Relaxed structures from a DFT study of these cases:
- Sn on In's site with added H near the interface of amorphous Al2O3 on amorphous In3GaZn2O8
- Sn on In's site near the interface of amorphous Al2O3 on amorphous In3GaZn2O8

They can include metastable forms and reference structures, such as a clean host or a free molecule. Learned potentials proposed many of the starting structures, and made any amorphous part.

A periodic cell (Al52Ga10HIn29O158SnZn20), relaxed in HSE06:
271
Lattice="11 0 0 0 11 0 0 0 26.1985" pbc="T T T"
O 0.317 10.055 0.217
O 7.527 9.467 0.251
In 8.23 3.532 0.396
O 5.52 7.181 0.608
In 2.569 3.76 0.656
Zn 6.923 0.227 0.819
Zn 3.588 0.344 0.787
O 9.23 5.182 1.02
Ga 5.727 5.3 1.044
O 5.978 3.201 1.14
In 3.46 7.473 1.106
In 9.372 9.098 1.084
O 1.308 7.71 1.151
O 3.855 5.231 1.412
In 0.088 6.016 1.428
Zn 0.044 2.439 1.617
O 9.174 2.276 1.712
O 3.256 9.675 1.757
O 3.282 2.051 1.918
Zn 1.32 9.712 1.962
O 1.035 3.999 2.281
O 5.839 0.147 2.435
O 9.446 7.505 2.414
O 0.849 0.811 2.559
O 8.838 10.519 2.568
O 6.513 5.679 2.748
Zn 8.449 5.751 2.713
In 5.343 2.145 2.779
O 3.907 7.271 3.162
Zn 4.11 5.187 3.415
Ga 10.312 0.109 3.482
Ga 2.322 1.559 3.473
Zn 8.857 2.738 3.54
O 0.549 6.527 3.631
O 0.231 9.462 3.64
In 4.235 9.453 3.598
O 7.149 1.986 3.951
O 9.426 4.522 4.015
Ga 10.176 7.759 4.129
O 4.714 3.524 4.176
O 6.118 8.948 4.185
In 7.233 10.721 4.152
O 3.482 0.354 4.282
In 0.631 4.456 4.32
Zn 2.299 7.12 4.301
O 10.029 1.498 4.599
In 6.401 6.923 4.575
O 2.652 5.287 4.827
O 1.748 2.596 4.884
O 8.508 7.171 5.003
O 2.924 8.708 5.242
Zn 1.166 9.504 5.397
In 6.289 2.905 5.622
O 8.774 10.196 5.597
O 6.82 5.024 5.67
O 10.796 8.144 5.911
Zn 4.277 0.543 6.033
O 6.294 0.525 5.965
In 8.931 5.023 6.034
In 3.098 3.914 6.212
O 0.085 4.886 6.294
O 5.179 7.004 6.296
In 9.142 1.083 6.457
Zn 1.157 1.605 6.53
O 4.48 2.423 6.597
O 8.119 2.989 6.718
In 8.815 8.448 6.858
O 1.157 10.673 6.881
Zn 0.344 6.615 7.062
In 3.881 8.292 7.151
Zn 5.845 5.512 7.315
O 10.594 1.992 7.529
O 9.32 6.463 7.604
O 4.269 10.328 7.587
O 2.096 2.876 7.738
O 1.77 7.801 7.876
In 6.398 10.822 7.976
O 4.148 4.754 8.075
O 7.166 8.83 8.075
Ga 0.9 9.496 8.239
O 8.331 0.605 8.348
In 3.981 2.582 8.694
In 7.787 2.815 8.828
O 10.155 9.2 8.843
O 5.946 1.812 8.855
O 6.812 4.833 8.898
In 0.359 3.061 9.084
Zn 8.603 5.637 9.189
O 4.375 8.113 9.283
O 9.439 3.895 9.678
Zn 2.251 7.557 9.824
In 3.899 10.168 9.83
O 3.21 1.117 9.948
O 1.785 9.697 9.857
In 4.807 5.211 10.038
In 6.545 8.319 10.037
In 9.309 0.098 10.075
O 5.98 10.408 10.136
O 8.438 7.238 10.329
O 10.84 1.405 10.389
O 1.807 3.8 10.371
Ga 10.094 8.072 10.416
O 0.5 6.939 10.603
Zn 1.486 0.501 10.684
O 4.593 3.268 10.716
O 7.987 1.671 10.835
Zn 5.972 1.579 10.854
O 3.187 6.351 11.035
O 5.99 6.444 11.167
O 9.855 9.61 11.514
Ga 2.967 2.852 11.568
In 9.278 2.896 11.835
In 1.389 5.352 11.793
Zn 7.844 6.255 11.986
O 3.722 9.57 12.019
In 4.498 7.527 12.217
O 2.114 1.384 12.32
O 6.336 8.684 12.288
O 10.873 3.954 12.416
O 8.011 4.48 12.635
O 5.378 1.254 12.677
Zn 5.547 10.382 12.676
O 2.861 4.185 12.858
O 9.419 7.296 12.867
H 10.112 6.662 13.111
Ga 10.064 9.061 13.268
O 10.069 1.406 13.356
Ga 0.892 1.478 13.645
In 2.573 9.486 13.719
O 0.73 8.47 13.824
O 0.691 5.786 13.888
O 3.588 7.56 14.023
Al 10.953 4.222 14.135
Ga 5.883 2.075 14.198
O 5.695 3.906 14.237
Al 7.554 4.181 14.312
Zn 3.895 4.563 14.329
O 7.696 2.383 14.486
Sn 7.055 8.386 14.501
O 1.421 10.995 14.598
O 6.202 10.25 14.674
O 0.967 2.937 14.766
O 9.43 9.898 14.787
Al 0.731 7.118 14.966
O 9.461 4.471 15.056
In 9.156 1.081 15.224
O 7.294 5.594 15.458
O 10.14 7.247 15.805
O 3.046 9.335 15.784
O 5.235 1.529 15.9
O 4.064 5.729 15.94
Al 3.663 7.597 15.889
Al 8.974 5.906 16.024
O 5.618 7.64 16.031
O 1.928 6.799 16.163
O 3.01 3.49 16.337
Al 9.728 8.957 16.305
Al 1.814 10.507 16.306
Al 6.108 10.995 16.261
Al 1.238 2.638 16.528
Al 5.775 5.811 16.459
O 7.784 0.398 16.741
O 10.397 2.047 16.689
Al 2.402 5.149 16.738
O 8.091 8.537 16.744
O 2.035 1.124 16.922
O 0.265 9.694 16.944
Al 4.541 2.818 16.972
O 0.649 4.296 17.086
O 5.725 4.134 17.276
Al 9.789 3.544 17.434
O 5.479 9.83 17.426
Al 6.55 8.271 17.532
O 8.917 5.13 17.601
O 8.049 2.859 17.837
O 3.81 7.726 17.888
O 6.636 6.371 18.006
Al 7.266 4.424 18.148
O 2.564 10.238 18.241
Al 7.895 1.194 18.326
Al 4.062 9.381 18.36
O 4.204 1.978 18.463
O 2.535 5.296 18.485
Al 2.528 1.117 18.742
Al 0.807 9.607 18.694
O 1.424 2.563 18.849
Al 2.683 6.951 18.993
Al 1.09 4.361 19.11
O 6.466 0.596 19.183
O 10.193 3.474 19.22
O 1.299 7.985 19.174
O 9.316 0.864 19.345
O 6.773 8.52 19.292
O 10.14 9.087 19.312
O 0.023 5.746 19.476
O 0.767 0.198 19.583
Al 10.875 1.837 19.562
Al 7.189 6.797 19.725
O 7.483 4.726 19.902
Al 10.637 7.432 19.934
Al 5.062 1.534 19.984
Al 9.415 5.034 19.969
O 8.901 6.802 20.055
O 4.495 9.365 20.155
Al 6.347 9.995 20.308
Al 9.454 10.355 20.277
O 3.329 0.882 20.424
O 3.406 6.784 20.584
O 1.813 4.32 20.931
O 5.903 6.389 20.899
O 5.879 2.837 20.985
O 7.943 10.216 21.078
O 0.415 1.899 21.3
Al 6.107 4.636 21.342
Al 4.803 7.775 21.317
O 5.544 0.371 21.399
Al 0.922 0.187 21.483
Al 3.76 10.479 21.498
O 0.125 7.429 21.644
O 2.041 9.825 21.568
O 9.811 4.639 21.652
Al 2.915 5.502 21.679
O 10.373 10.419 21.758
O 6.135 8.803 21.983
Al 1.338 3.1 22.108
O 4.33 4.573 22.236
Al 6.48 1.685 22.316
Al 1.665 8.158 22.411
Al 0.079 5.759 22.541
O 3.59 8.289 22.594
O 8.136 2.298 22.706
Al 7.521 9.588 22.667
O 7.148 4.854 22.849
O 1.855 6.311 22.831
O 2.721 2.411 23.03
Al 8.787 4.1 22.991
O 0.606 4.052 23.35
O 3.944 10.921 23.303
O 0.978 0.408 23.453
Al 4.109 3.386 23.528
O 8.938 8.909 23.484
Al 10.411 10.003 23.45
O 6.997 0.092 23.573
O 5.549 2.371 23.701
O 9.779 5.894 23.779
Al 2.61 0.852 23.894
O 0.698 8.803 23.875
O 4.964 6.455 24.081
Al 6.506 5.774 24.24
Al 4.097 7.918 24.223
Al 8.51 1.508 24.272
Al 5.377 10.813 24.35
Al 9.203 7.386 24.425
O 9.794 0.323 24.582
O 9.311 3.36 24.612
O 7.505 7.127 24.84
O 5.338 9.111 24.818
Al 0.043 3.832 24.978
O 3.982 3.383 25.309
Al 0.496 0.593 25.373
O 2.773 8.053 25.358
O 2.314 0.603 25.568
Al 5.653 2.571 25.602
O 6.566 4.638 25.593
Al 0.97 8.403 25.635
O 7.427 1.792 25.659
O 5.157 0.757 25.84
O 10.212 7.775 25.808
Al 6.498 8.219 25.819
O 0.421 2.313 25.861
O 0.993 4.925 25.985
